Relaxed surfaces of La3Nb8O24 (C2/m)

Miller indices refer to the conventional cell with roughly a = 15.9 Å, b = 8.0 Å, c = 9.0 Å, beta = 116.3°. A slab's termination, or an adsorbate's site, needn't be the most stable one. Unless it was free, the lattice is the bulk crystal's, which may come from another functional.

A (10-1) slab (9 La, 24 Nb and 72 O atoms), relaxed in r2SCAN+rVV10:
105
Lattice="7.8175 0 0 0 14.2068 0 0 0 28.8189" pbc="T T F"
O 6.653 6.495 7.342
O 1.5 5.208 7.828
La 7.246 4.17 8.015
O 5.821 9.55 8.078
O 3.941 6.99 8.232
Nb 5.712 7.672 8.333
O 6.199 12.736 8.285
O 1.557 13.09 8.375
O 6.339 1.96 8.931
Nb 2.535 5.994 9.077
Nb 5.908 11.219 9.22
O 0.104 11.003 9.429
O 3.89 11.375 9.439
Nb 1.946 11.689 9.426
O 0.851 2.919 9.534
La 7.517 14.178 9.639
O 5.93 4.412 9.716
O 1.496 7.225 10.003
O 6.237 7.35 10.042
O 2.926 4.673 10.249
O 3.851 2.251 10.403
Nb 5.627 2.727 10.511
Nb 2.062 2.816 10.872
O 2.032 9.993 10.861
O 5.835 10.011 10.916
O 6.193 12.593 10.94
O 1.689 12.642 11.014
O 1.65 1.048 11.465
O 6.24 1.071 11.47
O 3.891 8.067 11.565
Nb 1.95 8.223 11.634
Nb 5.945 8.164 11.834
O 0.011 8.517 12.042
La 7.788 11.043 12.119
La 3.95 10.996 12.156
O 6.012 3.634 12.282
O 1.583 3.711 12.428
O 3.927 13.627 12.501
Nb 1.965 13.794 12.82
Nb 5.889 13.836 12.764
O 1.974 6.627 12.864
O 5.827 6.552 12.853
O 0.008 13.61 12.943
O 2.313 9.318 13.331
O 5.445 9.292 13.349
O 2.005 11.939 13.5
O 5.807 11.944 13.53
Nb 5.837 4.773 13.718
O 3.88 4.839 13.805
Nb 1.869 4.992 13.851
O 7.77 5.041 14.244
O 2.159 0.608 14.409
O 5.707 0.608 14.409
La 3.87 7.712 14.409
O 7.77 10.382 14.575
Nb 1.869 10.432 14.967
O 3.88 10.584 15.014
Nb 5.837 10.65 15.1
O 2.005 3.484 15.319
O 5.807 3.48 15.289
O 2.313 6.105 15.488
O 5.445 6.132 15.47
O 0.008 1.814 15.876
Nb 1.965 1.629 15.999
O 1.974 8.797 15.955
O 5.827 8.872 15.966
Nb 5.889 1.587 16.055
O 3.927 1.797 16.318
O 1.583 11.712 16.39
O 6.012 11.789 16.537
La 3.95 4.428 16.663
La 7.788 4.38 16.7
O 0.011 6.906 16.776
Nb 5.945 7.259 16.984
Nb 1.95 7.201 17.185
O 6.24 0.146 17.349
O 3.891 7.356 17.254
O 1.65 0.168 17.353
O 1.689 2.781 17.805
O 6.193 2.831 17.878
O 5.835 5.412 17.903
Nb 2.062 12.608 17.947
O 2.032 5.431 17.958
Nb 5.627 12.697 18.308
O 3.851 13.173 18.416
O 2.926 10.751 18.57
O 6.237 8.073 18.777
O 1.496 8.199 18.816
O 5.93 11.012 19.102
La 7.517 1.245 19.179
O 0.851 12.504 19.285
Nb 1.946 3.734 19.393
O 3.89 4.048 19.38
O 0.104 4.421 19.39
Nb 5.908 4.205 19.599
Nb 2.535 9.43 19.742
O 6.339 13.463 19.888
O 1.557 2.334 20.444
O 6.199 2.687 20.534
Nb 5.712 7.751 20.486
O 3.941 8.434 20.587
O 5.821 5.874 20.741
La 7.246 11.254 20.804
O 1.5 10.215 20.991
O 6.653 8.929 21.477

A (201) slab (9 La, 24 Nb and 72 O atoms), relaxed in r2SCAN+rVV10 with the first 39 atoms held:
105
Lattice="7.8175 0 0 -3.9087 14.1965 0 0 0 28.8284" pbc="T T F"
La 0 3.222 12.195
La 3.909 3.271 12.238
O -1.8 10.345 12.216
O 1.8 10.345 12.216
O 3.909 0.694 12.61
O 0 0.574 12.712
Nb 1.977 0.436 12.818
Nb 5.84 0.436 12.818
O -2.033 7.526 12.889
O 2.033 7.526 12.889
O 2.177 4.831 13.293
O 5.64 4.831 13.293
O 1.956 2.252 13.685
O 5.861 2.252 13.685
Nb -1.923 9.257 13.778
Nb 1.923 9.257 13.778
O 3.909 9.238 13.905
O 0 9.134 14.14
La 3.909 6.493 14.414
O -1.954 13.591 14.414
O 1.954 13.591 14.414
O 0 3.852 14.688
O 3.909 3.748 14.924
Nb 1.923 3.729 15.05
Nb 5.895 3.729 15.05
O -1.956 10.734 15.144
O 1.956 10.734 15.144
O -2.177 8.155 15.536
O 2.177 8.155 15.536
O 2.033 5.459 15.939
O 5.785 5.459 15.939
Nb -1.977 12.55 16.01
Nb 1.977 12.55 16.01
O 0 12.411 16.117
O 3.909 12.291 16.218
O 1.8 2.641 16.612
O 6.017 2.641 16.612
La 3.909 9.714 16.591
La 0 9.764 16.634
O -2.308 8.449 7.298
O 0.321 7.379 7.585
O 3.14 7.813 7.887
O 2.117 4.74 8.127
O 1.679 1.554 8.276
Nb 1.894 6.635 8.315
La 4.039 10.213 8.345
O 6.308 1.056 8.547
Nb -1.168 8.118 8.586
O 2.027 11.038 8.889
O -2.501 12.223 8.994
Nb 2.014 3.058 9.216
O 3.969 2.882 9.378
Nb 5.906 2.535 9.475
O -0.071 3.178 9.513
O -1.459 9.728 9.462
La 0.482 0.107 9.691
O -1.827 6.884 9.831
O 1.581 7.055 10.083
O 3.922 10.852 10.604
Nb -1.726 11.477 10.649
O 0.08 11.738 10.595
Nb 2.078 11.472 10.716
O 5.761 4.251 10.836
O 1.998 4.236 10.879
O 1.773 1.692 10.995
O 5.968 1.716 11.154
O 2.304 13.252 11.287
O -2.112 13.158 11.503
Nb 5.831 6.018 11.596
Nb 1.864 6.022 11.745
O 3.876 6.021 11.674
O -0.042 5.753 11.883
O 0.042 7.232 16.945
Nb -1.864 6.963 17.084
Nb 1.987 6.967 17.232
O 3.942 6.964 17.154
O -1.797 14.024 17.326
O 1.605 13.93 17.542
O 1.849 11.27 17.674
O -1.773 11.293 17.834
O -1.998 8.75 17.949
O 2.057 8.734 17.993
Nb 5.74 1.513 18.112
O -0.08 1.247 18.234
Nb 1.726 1.508 18.18
O 3.896 2.134 18.224
O -1.581 5.931 18.745
O 1.827 6.102 18.997
La -0.482 12.879 19.138
O 0.071 9.807 19.315
O 1.459 3.258 19.366
Nb 1.911 10.451 19.353
O 3.848 10.104 19.45
Nb -2.014 9.928 19.613
O 2.501 0.762 19.834
O 5.79 1.948 19.939
Nb 1.168 4.867 20.243
O 1.509 11.93 20.281
La 3.778 2.772 20.483
Nb 5.924 6.35 20.513
O -1.679 11.431 20.552
O -2.117 8.245 20.701
O 4.678 5.173 20.941
O -0.321 5.607 21.243
O 2.308 4.536 21.531

A (001) slab (6 La, 16 Nb and 48 O atoms), relaxed in r2SCAN+rVV10 with the first 28 atoms held:
70
Lattice="7.8175 0 0 -3.9087 7.841 0 0 0 31.5587" pbc="T T F"
O 0 5.808 13.507
O 1.876 -0.001 13.642
O 5.942 -0.001 13.642
O 3.909 2.028 13.557
O 1.956 3.92 13.573
O 5.861 3.92 13.573
O 0 1.986 13.708
O 3.909 5.854 13.761
Nb 1.977 1.931 13.874
Nb 5.84 1.931 13.874
Nb -1.923 5.909 13.876
Nb 1.923 5.909 13.876
O 1.954 1.963 15.779
O 5.863 1.963 15.779
O -1.8 5.884 15.779
O 1.8 5.884 15.779
Nb 1.932 1.996 17.685
Nb 5.886 1.996 17.685
Nb -1.923 5.859 17.683
Nb 1.923 5.859 17.683
O 3.909 5.914 17.798
O 3.909 1.941 17.851
O 2.033 3.927 17.917
O 5.785 3.927 17.917
O 1.953 0.006 17.985
O 5.865 0.006 17.985
O 0 1.898 18.002
O 0 5.96 18.051
O -1.935 5.765 7.646
O 1.935 5.765 7.646
Nb -1.94 5.888 9.339
Nb 1.94 5.888 9.339
O 0 2.124 9.594
O 1.815 0.054 9.678
O 6.003 0.054 9.678
O 3.909 2.058 9.719
Nb 1.951 1.926 9.881
Nb 5.866 1.926 9.881
O 0 5.831 9.883
O 3.909 5.871 9.88
O 1.974 3.932 9.955
O 5.844 3.932 9.955
O 1.764 1.925 11.711
O 6.054 1.925 11.711
La 3.909 4.097 11.745
La 0 4.209 11.663
O -2.167 5.843 11.839
O 2.167 5.843 11.839
La 3.909 7.621 11.769
O 2.135 1.924 19.723
O 5.682 1.924 19.723
La 3.909 0.186 19.821
La 3.909 3.709 19.79
O -2.203 5.855 19.848
O 2.203 5.855 19.848
La 0 0.317 19.887
O 1.978 0.019 21.608
O 5.839 0.019 21.608
O 0 1.917 21.692
O 3.909 1.965 21.661
Nb -1.967 5.858 21.674
Nb 1.967 5.858 21.674
O 0 5.981 21.791
O 2.094 3.984 21.877
O 5.723 3.984 21.877
O 3.909 6.057 22.009
Nb 1.941 1.979 22.22
Nb 5.876 1.979 22.22
O 1.953 1.858 23.913
O 5.865 1.858 23.913

A (13-1) slab (15 La, 40 Nb and 120 O atoms), relaxed in r2SCAN+rVV10 with the first 68 atoms held:
175
Lattice="14.2068 0 0 -5.278 13.7463 0 0 0 28.9778" pbc="T T F"
Nb 2.761 2.271 12.105
O 9.966 2.364 12.099
O 12.548 2.81 12.201
O 6.984 8.883 12.206
La 4.435 8.555 12.303
O 4.241 0.97 12.512
Nb 11.445 1.051 12.467
O 7.103 1.711 12.455
O 1.765 8.021 12.461
Nb 6.058 0.151 12.79
O 13.175 0.226 12.817
O 1.659 0.651 12.841
O 10.377 6.741 12.841
O 5.073 13.308 12.932
O 5.047 6.128 13.023
O -0.442 12.218 13.023
O 2.249 12.643 13.047
Nb -4.841 12.718 13.074
O -0.548 4.848 13.403
O 8.32 11.158 13.408
Nb 3.978 11.818 13.397
O -3.024 11.899 13.351
La 10.988 4.314 13.561
O 8.439 3.986 13.658
O 2.876 10.059 13.663
O 5.458 10.505 13.765
Nb -1.544 10.598 13.759
O 0.185 9.716 13.915
O 2.714 2.672 14.048
Nb 7.275 9.668 13.978
La 0 2.223 14.181
O -2.639 9.096 14.181
O 11.493 1.774 14.314
Nb 1.654 8.524 14.384
O 8.744 8.476 14.447
Nb 10.473 7.594 14.603
O 3.471 7.687 14.597
O 5.767 0.459 14.704
O 6.053 8.133 14.699
La 3.218 0.132 14.801
O -2.254 6.293 15.011
Nb 4.951 6.374 14.965
O 0.608 7.034 14.954
O -4.73 13.345 14.959
Nb -0.437 5.474 15.288
O 6.68 5.549 15.315
O 9.371 5.974 15.339
O 3.882 12.064 15.339
O 3.856 4.884 15.43
O 12.548 3.795 15.521
O 1.032 4.22 15.545
O -1.448 11.451 15.521
Nb 8.149 4.295 15.572
O 9.966 3.476 15.85
O 7.103 2.735 15.907
Nb 2.761 3.395 15.895
O 7.164 10.171 15.901
La 4.493 9.637 16.059
O 1.659 1.636 16.161
O 1.945 9.309 16.156
O 4.241 2.082 16.263
Nb 11.445 2.175 16.257
O 13.175 1.293 16.414
Nb 6.058 1.244 16.477
O 10.426 7.995 16.546
O 10.351 0.673 16.679
La 7.712 7.546 16.679
O 4.998 7.097 16.812
O 7.36 3.647 7.489
O 11.856 0.639 7.589
O 9.826 2.265 7.882
O 3.966 9.674 7.867
O 7.136 0.399 8.067
Nb 8.062 2.127 8.163
O 6.92 7.548 8.571
O 8.308 12.38 8.619
O -0.867 13.23 8.583
O 2.036 7.118 8.705
La 4.398 7.417 8.693
O 5.111 12.194 8.887
Nb 6.607 13.335 8.926
Nb 0.816 12.882 9.041
O 10.255 5.545 9.125
La 7.652 5.32 9.198
O -2.961 10.799 9.185
O 5.194 5.199 9.332
O 2.223 11.489 9.323
Nb 3.994 10.638 9.365
Nb 9.487 11.299 9.594
O -0.902 3.531 9.743
La 11.002 3.259 9.751
O 8.146 2.669 9.934
O -0.351 11.135 9.902
O 5.592 9.57 9.977
O 8.53 9.862 10.042
O -2.71 8.013 10.141
Nb -1.506 9.57 10.117
Nb 7.157 8.393 10.279
O 0.097 8.607 10.319
O 2.988 9.045 10.341
O 11.638 0.728 10.46
O 2.676 1.367 10.495
Nb 1.635 7.275 10.454
O 8.673 7.185 10.591
Nb 10.503 6.472 10.741
O 0.523 5.81 10.811
O 5.817 7.115 10.816
O 0.716 13.456 10.81
O 3.363 6.473 10.908
La -1.909 13.006 10.898
O -4.439 12.353 11.079
O 9.349 4.661 11.247
Nb 4.919 5.246 11.223
Nb -0.447 4.255 11.346
O 11.911 5.205 11.281
O 6.696 4.442 11.403
La 1.429 10.549 11.64
O 3.893 11.156 11.56
O 3.903 3.741 11.658
O -1.828 10.097 11.809
Nb 8.167 3.279 11.932
O 1.028 3.175 11.985
Nb 0.421 0.156 16.984
Nb 3.963 12.869 17.051
O -2.965 12.976 17.059
O 7.549 0.218 17.183
La 10.929 5.437 17.197
O -0.652 5.651 17.321
O -0.33 13.55 17.306
O 8.202 4.827 17.528
Nb -1.643 11.568 17.542
O 5.396 11.608 17.503
O 8.349 12.359 17.499
O 0.145 10.774 17.762
O 2.664 3.651 17.901
O 6.135 9.066 17.939
Nb 7.333 10.805 17.921
O 2.842 11.491 17.864
O 11.598 3.031 18.102
O -2.643 10.085 18.076
Nb 1.621 9.521 18.209
O 8.806 9.525 18.2
O 5.925 2.305 18.301
Nb 10.489 8.5 18.343
O 3.476 8.918 18.289
O 0.899 0.839 18.629
La 3.198 0.986 18.593
O 0.636 7.928 18.705
O 9.338 6.914 18.795
O -2.168 7.305 18.855
Nb 5.071 7.711 18.865
Nb -0.46 6.343 19.027
O 6.686 6.626 19.053
La 0.995 12.672 19.134
O 4.226 13.498 19.067
O 3.86 6.139 19.179
O -1.447 12.402 19.21
Nb 8.111 5.351 19.312
Nb 2.888 4.648 19.439
O 6.782 11.091 19.631
O 9.897 4.494 19.736
O 1.167 5.272 19.79
O 1.798 10.431 19.842
La 4.445 10.905 19.838
Nb 11.439 3.49 19.901
O -1.498 4.871 20.044
Nb 5.911 2.476 20.084
O 4.076 3.394 20.311
O 7.076 4.102 20.322
O 5.067 0.85 20.376
O 4.988 8.657 20.41
O 7.629 1.375 20.554
Nb 9.349 0.632 20.651
O 10.795 1.936 20.88
O 4.074 12.874 21.618

A (51-1) slab (12 La, 32 Nb and 96 O atoms), relaxed in r2SCAN+rVV10 with the first 56 atoms held:
140
Lattice="11.8231 0 0 3.6952 14.2345 0 0 0 27.9408" pbc="T T F"
O 9.576 6.78 11.732
O 11.735 13.518 11.849
Nb 5.759 13.635 11.814
La 5.169 5.098 12.008
O 7.017 12.215 12.008
Nb 8.274 10.796 12.202
O 14.121 10.913 12.167
O 12.585 3.416 12.284
O 9.859 9.446 12.412
O 5.169 7.674 12.538
O 3.096 0.874 12.592
Nb 11.062 7.744 12.572
O 12.271 6.272 12.675
La 14.229 13.499 12.702
Nb 1.818 4.96 12.87
O 7.65 4.97 12.869
O 9.711 11.974 12.899
Nb 4.619 1.92 13.247
O 3.358 3.59 13.219
O 12.316 9.135 13.247
O 10.622 1.831 13.297
O 5.906 0.53 13.457
O 4.885 13.464 13.618
O 3.191 6.16 13.668
O 12.149 11.704 13.696
Nb 10.888 13.374 13.668
O 5.796 3.32 14.016
O 7.857 10.325 14.045
Nb 13.688 10.335 14.045
La 1.278 1.796 14.213
O 3.236 9.022 14.239
O 8.716 0.186 14.323
Nb 4.445 7.55 14.343
O 10.338 7.621 14.377
O 5.648 5.849 14.503
O 14.745 11.878 14.631
O 1.386 4.382 14.747
Nb 7.233 4.499 14.713
O 8.49 3.079 14.907
La 10.338 10.196 14.907
Nb 9.747 1.66 15.101
O 3.772 1.776 15.066
O 5.931 8.514 15.183
O 11.332 0.309 15.311
O 10.338 12.772 15.437
O 8.265 5.972 15.491
Nb 4.408 12.842 15.471
La 3.879 4.363 15.601
O 5.617 11.37 15.574
O 11.184 2.838 15.798
Nb 6.987 10.058 15.769
O 12.819 10.068 15.768
Nb 9.788 7.018 16.146
O 8.527 8.688 16.118
O 5.662 14.233 16.146
O 3.968 6.929 16.196
O 2.08 0.407 7.432
O 8.899 10.122 7.772
O 8.463 12.975 7.898
O 6.34 3.428 8.042
O 10.917 7.841 8.032
O 3.89 4.959 8.227
O 9.734 0.156 8.286
Nb 3.558 0.116 8.392
La 6.409 5.733 8.544
O 13.648 7.229 8.581
Nb 9.592 11.545 8.626
O 3.822 11.904 8.654
O 4.455 1.653 8.881
La 0.16 0.089 9.021
O 6.681 8.143 8.997
Nb 12.258 8.581 8.98
O 11.121 10.217 9.077
O 11.105 12.778 9.117
O 8.649 5.929 9.275
Nb 2.996 5.99 9.357
La 9.02 8.36 9.425
O 13.668 9.936 9.549
Nb 6.072 2.531 9.595
O 11.807 2.474 9.602
O 7.385 1.293 9.727
Nb 12.41 14.051 9.727
O 6.336 13.87 9.924
O 4.524 6.841 9.956
Nb 3.263 11.083 10.144
O 9.002 11.2 10.336
O 13.626 12.601 10.338
O 6.775 4.208 10.397
O 4.573 9.677 10.486
O 11.673 8.169 10.687
Nb 5.856 8.316 10.737
O 9.957 0.958 10.867
O 2.646 5.154 11.032
O 6.847 6.562 10.99
Nb 8.526 5.324 11.102
O 9.774 3.899 11.176
O 4.317 12.497 11.187
Nb 11.132 2.474 11.261
O 7.35 9.32 11.347
La 11.789 11.078 11.301
O 5.106 2.569 11.451
O 0.624 0.783 11.55
O 10.952 5.56 16.391
O 8.549 11.127 16.51
O 1.878 2.629 16.575
O 6.473 4.25 16.618
Nb 12.309 4.259 16.687
O 11.096 8.279 16.927
Nb 3.3 1.228 17.098
O 9.331 1.241 17.055
O 8.392 14.088 17.204
O 1.926 5.448 17.261
La 6.635 6.756 17.255
Nb 9.48 12.617 17.394
O 3.72 12.725 17.386
Nb 12.466 9.511 17.521
La 11.963 1.215 17.688
O 4.47 2.664 17.723
O 6.501 9.705 17.716
Nb 3.236 6.722 17.905
O 8.789 7.082 17.92
O 10.953 10.616 17.864
O 11.128 13.52 18.135
O 4.431 5.287 18.179
O 13.682 8.152 18.209
O 11.831 3.475 18.264
Nb 6.081 3.645 18.359
O 13.535 10.995 18.433
La 8.927 9.49 18.474
Nb 8.486 0.67 18.577
O 2.299 0.909 18.58
O 7.325 2.183 18.843
O 4.653 7.964 18.813
O 8.899 11.878 18.941
Nb 14.736 12.221 18.956
O 6.751 5.069 19.183
Nb 5.487 9.584 19.305
O 13.83 13.993 19.309
O 4.333 11.131 19.693
O 6.936 9.28 20.278

A (100) slab (6 La, 16 Nb and 48 O atoms), relaxed in r2SCAN+rVV10:
70
Lattice="7.8175 0 0 0 8.8698 0 0 0 29.7124" pbc="T T F"
O 2.884 5.801 7.4
O 5.154 7.67 7.687
La 3.786 3.486 7.984
O 0.083 6.584 8.308
O 5.709 2.324 8.625
O 2.145 2.11 8.708
Nb 1.873 6.25 8.81
Nb 6.026 6.681 8.792
O 5.186 5.025 9.072
O 2.086 4.626 9.629
O 2.523 7.234 10.299
Nb 5.907 2.589 10.418
O 7.808 2.951 10.375
O 3.952 3.058 10.426
Nb 1.834 2.595 10.459
O 5.704 7.202 10.559
O 1.912 0.957 11.347
O 5.962 0.974 11.309
La 3.979 5.352 11.422
O 5.889 3.908 12.024
O 2.092 3.717 12.16
Nb 2.067 8.12 12.22
O 0.102 7.904 12.267
Nb 5.995 8.161 12.277
O 4.012 8.125 12.461
O 2.19 6.281 13.008
O 5.817 6.341 13.142
Nb 2.023 4.32 13.939
Nb 5.988 4.395 13.891
O 4.007 4.574 13.884
O 0.101 4.676 14.041
O 1.968 8.711 14.098
O 6.069 8.71 14.161
O 5.966 2.706 14.776
O 2.057 2.704 14.937
La 0.112 7.126 14.85
La 4.021 7.153 14.862
O 2.16 5.57 15.551
O 5.877 5.568 15.615
O 4.01 0.733 15.672
O 0.098 0.836 15.829
Nb 2.079 1.014 15.822
Nb 5.932 1.089 15.774
O 1.908 7.938 16.57
O 6.099 7.998 16.704
O 0.104 6.154 17.251
Nb 2.086 6.118 17.436
O 4.011 6.375 17.445
Nb 5.975 6.159 17.493
O 6.001 1.692 17.552
O 1.98 1.502 17.689
La 0.07 0.057 18.29
O 2.053 4.435 18.404
O 5.821 4.452 18.366
O 1.796 7.077 19.154
O 0.043 2.352 19.286
O 3.899 2.459 19.338
Nb 1.998 2.82 19.294
Nb 5.743 2.815 19.254
O 6.432 7.045 19.413
O 5.994 0.783 20.084
O 1.278 0.385 20.64
Nb 2.117 7.598 20.92
Nb 5.782 8.029 20.903
O 6.054 3.3 21.005
O 1.8 3.085 21.087
O 3.992 7.696 21.404
La 7.695 1.924 21.729
O 1.246 6.609 22.025
O 6.793 8.478 22.312

A (100) slab (12 La, 32 Nb and 96 O atoms), relaxed in r2SCAN+rVV10 with the first 54 atoms held:
140
Lattice="8.8698 0 0 0 15.635 0 0 0 28.9857" pbc="T T F"
La 7.151 0 12.44
O 2.705 1.954 12.409
La 7.129 3.909 12.378
O 2.705 5.863 12.409
La 7.151 7.817 12.44
O 2.705 9.772 12.409
La 7.129 11.726 12.378
O 2.705 13.681 12.409
O 5.548 1.953 13.192
O 5.548 5.865 13.192
O 5.548 9.77 13.192
O 5.548 13.682 13.192
O 0.836 0 13.303
Nb 1.009 1.977 13.279
O 0.682 3.909 13.332
Nb 1.009 5.84 13.279
O 0.836 7.817 13.303
Nb 1.009 9.794 13.279
O 0.682 11.726 13.332
Nb 1.009 13.658 13.279
O 7.982 1.732 14.129
O 7.982 6.086 14.129
O 7.982 9.549 14.129
O 7.982 13.903 14.129
O 6.44 3.909 14.856
O 6.44 11.726 14.856
O 6.233 0 15.009
O 6.233 7.817 15.009
O 1.653 1.876 15.115
Nb 6.154 1.986 15.11
Nb 6.154 5.831 15.11
O 1.653 5.942 15.115
O 1.653 9.693 15.115
Nb 6.154 9.804 15.11
Nb 6.154 13.649 15.11
O 1.653 13.759 15.115
La 0 0 15.927
O 4.435 2.109 15.927
O 4.435 5.709 15.927
La 0 7.817 15.927
O 4.435 9.926 15.927
O 4.435 13.526 15.927
O 7.216 1.876 16.74
Nb 2.716 1.986 16.745
Nb 2.716 5.831 16.745
O 7.216 5.942 16.74
O 7.216 9.693 16.74
Nb 2.716 9.804 16.745
Nb 2.716 13.649 16.745
O 7.216 13.759 16.74
O 2.637 0 16.845
O 2.637 7.817 16.845
O 2.43 3.909 16.998
O 2.43 11.726 16.998
O 2.913 7.385 7.198
O 3.525 12.822 7.28
O 2.945 0.347 7.464
O 3.137 3.921 7.647
Nb 2.625 2.087 8.199
O 6.939 2.196 8.156
O 6.921 5.618 8.171
Nb 2.606 5.824 8.244
O 6.924 10.191 8.189
O 7.001 13.33 8.181
Nb 2.743 14.153 8.175
Nb 2.599 8.905 8.365
O 0.882 9.436 8.655
O 0.976 13.835 8.659
O 0.931 2.082 8.81
O 0.892 5.715 8.797
La 5.312 11.831 8.858
La 5.537 3.915 9
Nb 7.954 1.9 9.629
Nb 7.946 5.93 9.637
O 3.798 9.692 9.556
Nb 7.989 9.818 9.595
Nb 8.084 13.645 9.589
O 3.704 2.013 9.667
O 3.789 5.779 9.663
O 3.744 13.914 9.693
O 7.839 7.836 9.88
O 7.925 15.61 9.859
O 7.913 3.902 9.974
O 8.309 11.715 9.973
O 6.252 2.056 10.697
O 6.269 5.73 10.727
O 6.284 10.037 10.708
O 6.277 13.402 10.673
O 4.447 11.731 11.362
O 4.612 3.903 11.478
O 4.696 7.831 11.49
O 4.716 15.625 11.538
Nb 4.409 1.928 11.617
O 8.722 1.933 11.645
Nb 4.404 5.878 11.611
O 8.736 5.882 11.639
Nb 4.405 9.738 11.573
Nb 4.415 13.717 11.62
O 8.726 9.724 11.657
O 8.717 13.723 11.653
O 0.885 1.614 17.552
O 0.882 6.207 17.553
O 0.885 9.432 17.554
O 0.882 14.025 17.553
O 8.396 3.905 18.457
O 8.396 11.723 18.458
O 8.08 0.001 18.641
O 8.079 7.82 18.642
O 3.187 1.915 18.652
Nb 8.068 1.992 18.68
Nb 8.074 5.794 18.673
O 3.185 5.901 18.654
O 3.187 9.732 18.654
Nb 8.069 9.809 18.682
Nb 8.076 13.612 18.677
O 3.186 13.718 18.652
La 1.738 -0.001 19.374
O 4.566 3.907 19.41
La 1.736 7.815 19.374
O 4.566 11.725 19.411
O 6.574 2.068 19.85
O 6.577 5.755 19.84
O 6.578 13.573 19.842
O 4.481 -0.001 19.9
La 1.959 3.905 19.864
O 4.481 7.817 19.903
O 6.573 9.886 19.85
La 1.961 11.721 19.865
Nb 4.647 1.988 19.962
Nb 4.649 5.823 19.958
Nb 4.646 9.804 19.962
Nb 4.65 13.641 19.958
O 0.543 1.99 20.057
O 0.545 5.822 20.056
O 0.543 9.808 20.059
O 0.546 13.64 20.057
O 3.589 2.322 21.338
O 3.601 5.492 21.342
O 3.589 10.141 21.339
O 3.6 13.312 21.341
